Relaxed structures from a DFT study of Mo(CO)6 adsorbed on diamond(100)-(2×1), with one H on each dimer atom

They can include metastable forms and reference structures, such as a clean host or a free molecule. Learned potentials proposed many of the starting structures, and made any amorphous part.

A slab (C134H32MoO6), relaxed in r2SCAN+rVV10 with the first 64 atoms held:
173
Lattice="10.0616 0 0 0 10.0616 0 0 0 29" pbc="T T F"
H 0 0.053 5.001
H 2.515 0.054 5
H 5.031 0.055 5
H 7.546 0.054 5
H 0 2.539 5.028
H 2.516 2.54 5.028
H 5.031 2.541 5.029
H 7.546 2.54 5.028
H 0 5.085 5
H 2.516 5.085 5
H 5.031 5.085 5.001
H 7.546 5.085 5
H 0 7.57 5.028
H 2.517 7.57 5.029
H 5.031 7.57 5.028
H 7.545 7.57 5.029
C 0 0.473 6.012
C 2.515 0.473 6.011
C 5.031 0.474 6.012
C 7.546 0.473 6.011
C 0 2.096 6.029
C 2.515 2.097 6.029
C 5.031 2.097 6.03
C 7.546 2.097 6.029
C 0 5.504 6.012
C 2.515 5.504 6.012
C 5.031 5.504 6.012
C 7.546 5.504 6.012
C 0 7.127 6.03
C 2.516 7.127 6.03
C 5.031 7.127 6.029
C 7.546 7.127 6.03
C 1.258 0.11 6.818
C 3.773 0.11 6.818
C 6.288 0.11 6.818
C 8.804 0.11 6.818
C 1.258 2.446 6.843
C 3.773 2.446 6.844
C 6.289 2.446 6.844
C 8.804 2.446 6.843
C 1.258 5.141 6.818
C 3.773 5.141 6.819
C 6.288 5.141 6.819
C 8.804 5.141 6.818
C 1.258 7.477 6.843
C 3.774 7.477 6.843
C 6.288 7.477 6.843
C 8.804 7.477 6.843
C 1.258 3.808 7.638
C 3.773 3.808 7.638
C 6.289 3.808 7.638
C 8.804 3.808 7.638
C 1.258 8.839 7.638
C 3.773 8.839 7.638
C 6.288 8.839 7.638
C 8.804 8.839 7.638
C 1.258 1.258 7.823
C 3.773 1.258 7.823
C 6.288 1.258 7.823
C 8.804 1.258 7.823
C 1.258 6.289 7.823
C 3.773 6.289 7.824
C 6.288 6.289 7.824
C 8.804 6.289 7.823
C 0 3.808 8.563
C 2.515 3.808 8.563
C 5.031 3.808 8.563
C 7.546 3.809 8.563
C 0 8.839 8.563
C 2.515 8.839 8.563
C 5.031 8.839 8.563
C 7.546 8.839 8.563
C 0 1.261 8.675
C 2.515 1.261 8.675
C 5.031 1.261 8.675
C 7.546 1.261 8.675
C 0 6.292 8.675
C 2.515 6.292 8.675
C 5.03 6.292 8.675
C 7.546 6.292 8.675
C 0 2.556 9.457
C 2.515 2.556 9.457
C 5.031 2.556 9.457
C 7.546 2.556 9.456
C 0 7.587 9.457
C 2.515 7.587 9.457
C 5.03 7.587 9.457
C 7.546 7.587 9.456
C 0 0.008 9.569
C 2.515 0.008 9.569
C 5.031 0.008 9.569
C 7.546 0.008 9.569
C 0 5.039 9.569
C 2.515 5.039 9.569
C 5.031 5.039 9.569
C 7.546 5.039 9.568
C 1.258 2.558 10.308
C 3.773 2.558 10.308
C 6.288 2.558 10.308
C 8.804 2.558 10.308
C 1.258 7.589 10.308
C 3.773 7.589 10.308
C 6.288 7.589 10.307
C 8.804 7.589 10.308
C 1.258 0.009 10.494
C 3.773 0.009 10.494
C 6.288 0.009 10.494
C 8.804 0.009 10.494
C 1.258 5.04 10.494
C 3.773 5.04 10.494
C 6.288 5.039 10.493
C 8.804 5.04 10.494
C 1.258 1.371 11.289
C 3.773 1.371 11.289
C 6.288 1.371 11.288
C 8.804 1.371 11.289
C 1.258 3.707 11.313
C 3.773 3.707 11.313
C 6.288 3.707 11.313
C 8.804 3.707 11.313
C 1.258 6.402 11.289
C 3.773 6.402 11.288
C 6.288 6.401 11.288
C 8.804 6.402 11.288
C 1.258 8.738 11.313
C 3.773 8.738 11.313
C 6.288 8.737 11.312
C 8.804 8.738 11.313
C 0 1.721 12.103
C 2.515 1.721 12.103
C 5.031 1.722 12.102
C 7.546 1.722 12.102
C 0 3.344 12.12
C 2.515 3.344 12.12
C 5.031 3.345 12.119
C 7.546 3.344 12.119
C 0 6.752 12.102
C 2.515 6.752 12.102
C 5.03 6.75 12.101
C 7.546 6.751 12.101
C 0 8.375 12.12
C 2.515 8.375 12.12
C 5.031 8.373 12.118
C 7.546 8.373 12.118
H 0 1.28 13.105
H 2.515 1.28 13.104
H 5.032 1.281 13.104
H 7.546 1.281 13.103
H 0 3.763 13.131
H 2.515 3.763 13.131
H 5.032 3.764 13.131
H 7.545 3.764 13.131
H -0.001 6.31 13.104
H 2.516 6.31 13.104
H 5.029 6.306 13.1
H 7.548 6.307 13.101
H 0 8.796 13.131
H 2.514 8.796 13.131
H 5.034 8.794 13.129
H 7.544 8.795 13.129
O 3.831 0.133 15.261
O 8.529 0.147 15.332
O 6.222 6.228 15.444
C 4.684 9.755 15.879
C 7.664 9.766 15.931
C 6.195 7.222 16.004
Mo 6.156 8.973 17.082
C 6.128 0.643 18.185
C 4.684 8.183 18.277
C 7.574 8.199 18.35
O 6.116 1.606 18.797
O 3.868 7.745 18.943
O 8.355 7.77 19.062

A slab (C134H32MoO6), relaxed in r2SCAN+rVV10 with the first 64 atoms held:
173
Lattice="10.0616 0 0 0 10.0616 0 0 0 29" pbc="T T F"
H 0 0.053 5.001
H 2.515 0.054 5
H 5.031 0.055 5
H 7.546 0.054 5
H 0 2.539 5.028
H 2.516 2.54 5.028
H 5.031 2.541 5.029
H 7.546 2.54 5.028
H 0 5.085 5
H 2.516 5.085 5
H 5.031 5.085 5.001
H 7.546 5.085 5
H 0 7.57 5.028
H 2.517 7.57 5.029
H 5.031 7.57 5.028
H 7.545 7.57 5.029
C 0 0.473 6.012
C 2.515 0.473 6.011
C 5.031 0.474 6.012
C 7.546 0.473 6.011
C 0 2.096 6.029
C 2.515 2.097 6.029
C 5.031 2.097 6.03
C 7.546 2.097 6.029
C 0 5.504 6.012
C 2.515 5.504 6.012
C 5.031 5.504 6.012
C 7.546 5.504 6.012
C 0 7.127 6.03
C 2.516 7.127 6.03
C 5.031 7.127 6.029
C 7.546 7.127 6.03
C 1.258 0.11 6.818
C 3.773 0.11 6.818
C 6.288 0.11 6.818
C 8.804 0.11 6.818
C 1.258 2.446 6.843
C 3.773 2.446 6.844
C 6.289 2.446 6.844
C 8.804 2.446 6.843
C 1.258 5.141 6.818
C 3.773 5.141 6.819
C 6.288 5.141 6.819
C 8.804 5.141 6.818
C 1.258 7.477 6.843
C 3.774 7.477 6.843
C 6.288 7.477 6.843
C 8.804 7.477 6.843
C 1.258 3.808 7.638
C 3.773 3.808 7.638
C 6.289 3.808 7.638
C 8.804 3.808 7.638
C 1.258 8.839 7.638
C 3.773 8.839 7.638
C 6.288 8.839 7.638
C 8.804 8.839 7.638
C 1.258 1.258 7.823
C 3.773 1.258 7.823
C 6.288 1.258 7.823
C 8.804 1.258 7.823
C 1.258 6.289 7.823
C 3.773 6.289 7.824
C 6.288 6.289 7.824
C 8.804 6.289 7.823
C 0 3.808 8.563
C 2.515 3.808 8.563
C 5.031 3.808 8.563
C 7.546 3.809 8.563
C 0 8.839 8.563
C 2.515 8.839 8.563
C 5.031 8.839 8.563
C 7.546 8.839 8.563
C 0 1.261 8.675
C 2.515 1.261 8.675
C 5.031 1.261 8.675
C 7.546 1.261 8.675
C 0 6.292 8.675
C 2.515 6.292 8.675
C 5.031 6.292 8.675
C 7.546 6.292 8.675
C 0 2.556 9.457
C 2.515 2.556 9.457
C 5.031 2.556 9.457
C 7.546 2.556 9.457
C 0 7.587 9.456
C 2.515 7.587 9.456
C 5.031 7.587 9.457
C 7.546 7.587 9.457
C 0 0.008 9.569
C 2.515 0.008 9.569
C 5.031 0.008 9.569
C 7.546 0.008 9.569
C 0 5.039 9.569
C 2.515 5.039 9.569
C 5.031 5.039 9.569
C 7.546 5.039 9.569
C 1.258 2.558 10.308
C 3.773 2.558 10.308
C 6.288 2.558 10.308
C 8.804 2.558 10.308
C 1.257 7.589 10.308
C 3.773 7.588 10.307
C 6.289 7.589 10.308
C 8.804 7.589 10.308
C 1.258 0.009 10.494
C 3.773 0.009 10.494
C 6.288 0.009 10.494
C 8.804 0.009 10.494
C 1.258 5.04 10.494
C 3.773 5.039 10.494
C 6.289 5.039 10.494
C 8.804 5.039 10.494
C 1.258 1.371 11.29
C 3.773 1.371 11.289
C 6.288 1.371 11.289
C 8.804 1.371 11.29
C 1.258 3.707 11.313
C 3.773 3.707 11.313
C 6.288 3.707 11.313
C 8.804 3.707 11.313
C 1.257 6.402 11.288
C 3.773 6.401 11.288
C 6.289 6.402 11.288
C 8.804 6.402 11.289
C 1.257 8.738 11.313
C 3.773 8.737 11.312
C 6.289 8.738 11.313
C 8.804 8.738 11.313
C 0 1.721 12.104
C 2.516 1.722 12.102
C 5.03 1.722 12.102
C 7.546 1.721 12.104
C 0 3.344 12.12
C 2.515 3.345 12.12
C 5.031 3.344 12.12
C 7.546 3.344 12.12
C 0 6.752 12.102
C 2.515 6.751 12.101
C 5.031 6.751 12.101
C 7.546 6.752 12.102
C 0 8.375 12.12
C 2.516 8.373 12.118
C 5.03 8.373 12.118
C 7.546 8.375 12.12
H 0 1.28 13.105
H 2.515 1.281 13.105
H 5.031 1.281 13.104
H 7.545 1.28 13.105
H 0 3.763 13.131
H 2.516 3.765 13.131
H 5.03 3.764 13.131
H 7.546 3.763 13.131
H 0.001 6.31 13.104
H 2.513 6.306 13.1
H 5.033 6.306 13.101
H 7.545 6.31 13.104
H 2.519 8.794 13.129
H 5.029 8.795 13.129
H 7.546 8.796 13.131
H 10.06 8.796 13.13
O 1.262 10.026 15.269
O 5.91 0.093 15.38
O 3.748 6.075 15.407
C 2.107 9.573 15.889
C 3.688 7.063 15.975
C 5.064 9.666 15.97
Mo 3.579 8.788 17.089
C 2.121 7.903 18.232
C 3.466 0.413 18.255
C 5.012 8.029 18.349
O 3.398 1.347 18.907
O 1.312 7.407 18.865
O 5.804 7.609 19.056

A slab (C134H32MoO6), relaxed in r2SCAN+rVV10 with the first 64 atoms held:
173
Lattice="10.0616 0 0 0 10.0616 0 0 0 29" pbc="T T F"
H 0 0.053 5.001
H 2.515 0.054 5
H 5.031 0.055 5
H 7.546 0.054 5
H 0 2.539 5.028
H 2.516 2.54 5.028
H 5.031 2.541 5.029
H 7.546 2.54 5.028
H 0 5.085 5
H 2.516 5.085 5
H 5.031 5.085 5.001
H 7.546 5.085 5
H 0 7.57 5.028
H 2.517 7.57 5.029
H 5.031 7.57 5.028
H 7.545 7.57 5.029
C 0 0.473 6.012
C 2.515 0.473 6.011
C 5.031 0.474 6.012
C 7.546 0.473 6.011
C 0 2.096 6.029
C 2.515 2.097 6.029
C 5.031 2.097 6.03
C 7.546 2.097 6.029
C 0 5.504 6.012
C 2.515 5.504 6.012
C 5.031 5.504 6.012
C 7.546 5.504 6.012
C 0 7.127 6.03
C 2.516 7.127 6.03
C 5.031 7.127 6.029
C 7.546 7.127 6.03
C 1.258 0.11 6.818
C 3.773 0.11 6.818
C 6.288 0.11 6.818
C 8.804 0.11 6.818
C 1.258 2.446 6.843
C 3.773 2.446 6.844
C 6.289 2.446 6.844
C 8.804 2.446 6.843
C 1.258 5.141 6.818
C 3.773 5.141 6.819
C 6.288 5.141 6.819
C 8.804 5.141 6.818
C 1.258 7.477 6.843
C 3.774 7.477 6.843
C 6.288 7.477 6.843
C 8.804 7.477 6.843
C 1.258 3.808 7.638
C 3.773 3.808 7.638
C 6.289 3.808 7.638
C 8.804 3.808 7.638
C 1.258 8.839 7.638
C 3.773 8.839 7.638
C 6.288 8.839 7.638
C 8.804 8.839 7.638
C 1.258 1.258 7.823
C 3.773 1.258 7.823
C 6.288 1.258 7.823
C 8.804 1.258 7.823
C 1.258 6.289 7.823
C 3.773 6.289 7.824
C 6.288 6.289 7.824
C 8.804 6.289 7.823
C 0 3.808 8.563
C 2.515 3.808 8.563
C 5.031 3.808 8.563
C 7.546 3.809 8.563
C 0 8.839 8.564
C 2.515 8.839 8.563
C 5.031 8.839 8.564
C 7.546 8.839 8.563
C 0 1.261 8.675
C 2.515 1.261 8.675
C 5.031 1.261 8.675
C 7.546 1.261 8.675
C 0 6.292 8.675
C 2.515 6.292 8.675
C 5.031 6.292 8.675
C 7.546 6.292 8.675
C 0 2.556 9.457
C 2.515 2.555 9.457
C 5.031 2.555 9.457
C 7.546 2.555 9.457
C 0 7.587 9.457
C 2.515 7.587 9.457
C 5.031 7.587 9.457
C 7.546 7.587 9.457
C 0 0.008 9.569
C 2.515 0.008 9.569
C 5.031 0.008 9.569
C 7.546 0.008 9.569
C 0 5.039 9.569
C 2.515 5.039 9.569
C 5.031 5.039 9.569
C 7.546 5.039 9.568
C 1.258 2.558 10.308
C 3.773 2.558 10.308
C 6.289 2.558 10.308
C 8.804 2.558 10.309
C 1.258 7.589 10.308
C 3.773 7.589 10.309
C 6.288 7.589 10.308
C 8.804 7.589 10.309
C 1.258 0.009 10.495
C 3.773 0.009 10.495
C 6.289 0.009 10.495
C 8.804 0.009 10.495
C 1.258 5.04 10.494
C 3.773 5.04 10.494
C 6.288 5.04 10.493
C 8.804 5.04 10.494
C 1.258 1.371 11.29
C 3.773 1.371 11.29
C 6.289 1.371 11.29
C 8.804 1.372 11.29
C 1.258 3.707 11.313
C 3.773 3.707 11.313
C 6.288 3.707 11.312
C 8.804 3.707 11.313
C 1.258 6.402 11.289
C 3.773 6.402 11.289
C 6.288 6.402 11.288
C 8.804 6.401 11.289
C 1.258 8.737 11.314
C 3.773 8.738 11.314
C 6.289 8.737 11.314
C 8.804 8.737 11.314
C 0 1.722 12.104
C 2.515 1.722 12.103
C 5.031 1.722 12.103
C 7.546 1.722 12.104
C 0.001 3.345 12.119
C 2.516 3.345 12.12
C 5.031 3.344 12.119
C 7.545 3.345 12.118
C 0.001 6.751 12.102
C 2.515 6.752 12.103
C 5.031 6.752 12.102
C 7.545 6.751 12.101
C 0 8.374 12.121
C 2.515 8.375 12.12
C 5.031 8.374 12.12
C 7.546 8.374 12.121
H 0 1.283 13.106
H 2.515 1.281 13.105
H 5.031 1.281 13.105
H 7.547 1.282 13.106
H 0.003 3.767 13.129
H 2.517 3.765 13.131
H 5.029 3.765 13.128
H 7.543 3.769 13.129
H 0.003 6.309 13.103
H 2.516 6.31 13.105
H 5.029 6.309 13.103
H 7.542 6.305 13.102
H 0 8.792 13.132
H 2.515 8.794 13.132
H 5.031 8.793 13.132
H 7.547 8.792 13.133
O 8.918 7.332 15.338
O 8.897 2.605 15.37
O 4.932 5.007 15.446
C 8.467 6.471 15.937
C 8.453 3.477 15.957
C 5.921 4.995 16.017
Mo 7.661 4.987 17.111
C 9.38 4.992 18.234
C 6.861 3.557 18.349
C 6.874 6.443 18.324
O 0.273 5 18.859
O 6.42 2.767 19.044
O 6.439 7.25 19.004

A slab (C134H32MoO6), relaxed in r2SCAN+rVV10 with the first 64 atoms held:
173
Lattice="10.0616 0 0 0 10.0616 0 0 0 29" pbc="T T F"
H 0 0.053 5.001
H 2.515 0.054 5
H 5.031 0.055 5
H 7.546 0.054 5
H 0 2.539 5.028
H 2.516 2.54 5.028
H 5.031 2.541 5.029
H 7.546 2.54 5.028
H 0 5.085 5
H 2.516 5.085 5
H 5.031 5.085 5.001
H 7.546 5.085 5
H 0 7.57 5.028
H 2.517 7.57 5.029
H 5.031 7.57 5.028
H 7.545 7.57 5.029
C 0 0.473 6.012
C 2.515 0.473 6.011
C 5.031 0.474 6.012
C 7.546 0.473 6.011
C 0 2.096 6.029
C 2.515 2.097 6.029
C 5.031 2.097 6.03
C 7.546 2.097 6.029
C 0 5.504 6.012
C 2.515 5.504 6.012
C 5.031 5.504 6.012
C 7.546 5.504 6.012
C 0 7.127 6.03
C 2.516 7.127 6.03
C 5.031 7.127 6.029
C 7.546 7.127 6.03
C 1.258 0.11 6.818
C 3.773 0.11 6.818
C 6.288 0.11 6.818
C 8.804 0.11 6.818
C 1.258 2.446 6.843
C 3.773 2.446 6.844
C 6.289 2.446 6.844
C 8.804 2.446 6.843
C 1.258 5.141 6.818
C 3.773 5.141 6.819
C 6.288 5.141 6.819
C 8.804 5.141 6.818
C 1.258 7.477 6.843
C 3.774 7.477 6.843
C 6.288 7.477 6.843
C 8.804 7.477 6.843
C 1.258 3.808 7.638
C 3.773 3.808 7.638
C 6.289 3.808 7.638
C 8.804 3.808 7.638
C 1.258 8.839 7.638
C 3.773 8.839 7.638
C 6.288 8.839 7.638
C 8.804 8.839 7.638
C 1.258 1.258 7.823
C 3.773 1.258 7.823
C 6.288 1.258 7.823
C 8.804 1.258 7.823
C 1.258 6.289 7.823
C 3.773 6.289 7.824
C 6.288 6.289 7.824
C 8.804 6.289 7.823
C 0 3.809 8.563
C 2.515 3.809 8.564
C 5.031 3.809 8.564
C 7.546 3.809 8.564
C 0 8.839 8.563
C 2.515 8.839 8.563
C 5.031 8.839 8.563
C 7.546 8.839 8.563
C 0 1.261 8.675
C 2.515 1.261 8.675
C 5.031 1.261 8.675
C 7.546 1.261 8.675
C 0 6.292 8.675
C 2.515 6.292 8.675
C 5.031 6.292 8.676
C 7.546 6.292 8.675
C 0 2.556 9.457
C 2.515 2.556 9.457
C 5.031 2.556 9.457
C 7.546 2.556 9.457
C 0 7.587 9.457
C 2.515 7.587 9.457
C 5.031 7.587 9.457
C 7.546 7.587 9.457
C 0 0.008 9.569
C 2.515 0.008 9.568
C 5.031 0.008 9.568
C 7.546 0.008 9.569
C 0 5.039 9.569
C 2.515 5.039 9.569
C 5.031 5.039 9.57
C 7.546 5.039 9.57
C 1.258 2.558 10.308
C 3.773 2.558 10.308
C 6.288 2.558 10.309
C 8.804 2.558 10.308
C 1.258 7.589 10.309
C 3.773 7.589 10.308
C 6.288 7.589 10.309
C 8.804 7.589 10.309
C 1.258 0.009 10.494
C 3.773 0.009 10.493
C 6.288 0.009 10.494
C 8.804 0.009 10.494
C 1.258 5.04 10.495
C 3.773 5.04 10.495
C 6.288 5.04 10.496
C 8.804 5.04 10.495
C 1.258 1.371 11.289
C 3.773 1.371 11.288
C 6.289 1.37 11.289
C 8.804 1.371 11.289
C 1.258 3.707 11.313
C 3.773 3.707 11.314
C 6.289 3.706 11.315
C 8.804 3.706 11.314
C 1.257 6.402 11.29
C 3.773 6.402 11.29
C 6.288 6.402 11.29
C 8.804 6.402 11.29
C 1.258 8.738 11.313
C 3.772 8.738 11.312
C 6.288 8.738 11.313
C 8.804 8.738 11.313
C 0 1.721 12.103
C 2.515 1.721 12.101
C 5.03 1.72 12.101
C 7.547 1.72 12.102
C 0 3.344 12.12
C 2.515 3.343 12.119
C 5.031 3.343 12.121
C 7.546 3.343 12.121
C 0 6.753 12.103
C 2.515 6.753 12.103
C 5.03 6.753 12.104
C 7.546 6.753 12.104
C 0 8.376 12.12
C 2.515 8.376 12.119
C 5.03 8.376 12.118
C 7.546 8.375 12.12
H 0.001 1.279 13.105
H 2.514 1.279 13.101
H 5.027 1.275 13.102
H 7.55 1.278 13.103
H 0 3.763 13.132
H 2.515 3.762 13.131
H 5.032 3.761 13.133
H 7.546 3.76 13.133
H 0 6.312 13.106
H 2.516 6.312 13.105
H 5.031 6.313 13.106
H 7.545 6.313 13.107
H 0.001 8.796 13.131
H 2.514 8.796 13.129
H 5.026 8.801 13.127
H 7.548 8.796 13.131
O 2.285 0.164 15.415
O 6.443 2.214 15.377
O 6.122 7.584 15.372
C 3.268 0.094 15.992
C 5.923 1.385 15.964
C 5.705 8.471 15.957
Mo 4.987 10.017 17.111
C 4.304 1.458 18.329
C 4.04 8.643 18.307
C 6.673 9.858 18.271
O 7.609 9.761 18.918
O 3.932 2.292 19.014
O 3.508 7.887 18.975
